Relaxed point defects in MoCu2Te4 (I-42m)

Each is one defect in a periodic cell, named by the atoms that it adds and removes. Nearby atoms may have rearranged, and its site needn't be the most stable one. Unless it was free, the lattice is the bulk crystal's, which may come from another functional.

One Cu vacancy (Cu17Mo9Te36), relaxed in r2SCAN+rVV10:
62
Lattice="0 0 11.7689 8.5891 8.5891 -5.8845 -8.5891 8.5891 5.8845" pbc="T T T"
Te 4.294 7.166 -1.565
Mo 0 5.745 0
Cu 2.854 5.737 -0.001
Mo 5.726 5.73 0.006
Cu 0 8.593 0
Cu 5.734 8.591 0.001
Mo 0 11.452 0
Cu 2.871 11.452 0
Cu 0 14.311 0
Mo 0 17.159 0
Te 1.4 1.472 1.483
Te -1.4 4.254 1.483
Te 4.283 4.29 1.564
Te 1.447 7.182 1.581
Te 7.164 7.169 1.578
Te -1.441 10.015 1.565
Te 4.3 10.018 1.575
Te 1.441 12.889 1.565
Te -1.447 15.723 1.581
Te -1.421 1.424 4.313
Te -4.289 4.297 4.31
Te 1.421 4.302 4.313
Te -1.425 7.147 4.307
Te 4.295 7.149 4.32
Te -4.306 10.025 4.32
Te 1.426 10.024 4.322
Te -1.426 12.88 4.322
Mo -2.855 2.863 5.884
Cu 0 2.863 5.884
Mo 2.855 2.863 5.884
Cu -2.856 5.724 5.883
Cu 2.856 5.724 5.886
Cu -5.735 8.578 5.886
Mo -2.863 8.585 5.878
Cu 0 8.579 5.884
Mo 2.863 8.585 5.89
Cu 5.735 8.578 5.883
Cu -2.866 11.452 5.884
Cu 2.866 11.452 5.884
Cu 0 14.325 5.884
Te -4.295 7.149 7.449
Te -1.426 10.024 7.447
Te 4.306 10.025 7.449
Te 1.426 12.88 7.447
Te 1.421 1.424 7.456
Te -1.421 4.302 7.456
Te 4.289 4.297 7.459
Te 1.425 7.147 7.462
Te -4.283 4.29 10.205
Te -7.164 7.169 10.191
Te -1.447 7.182 10.188
Te -4.3 10.018 10.194
Te 1.441 10.015 10.204
Te -1.441 12.889 10.204
Te 1.447 15.723 10.188
Te -1.4 1.472 10.286
Te 1.4 4.254 10.286
Mo -5.726 5.73 11.763
Cu -2.854 5.737 11.77
Cu -5.734 8.591 11.768
Cu -2.871 11.452 11.769
Te -4.294 7.166 13.334
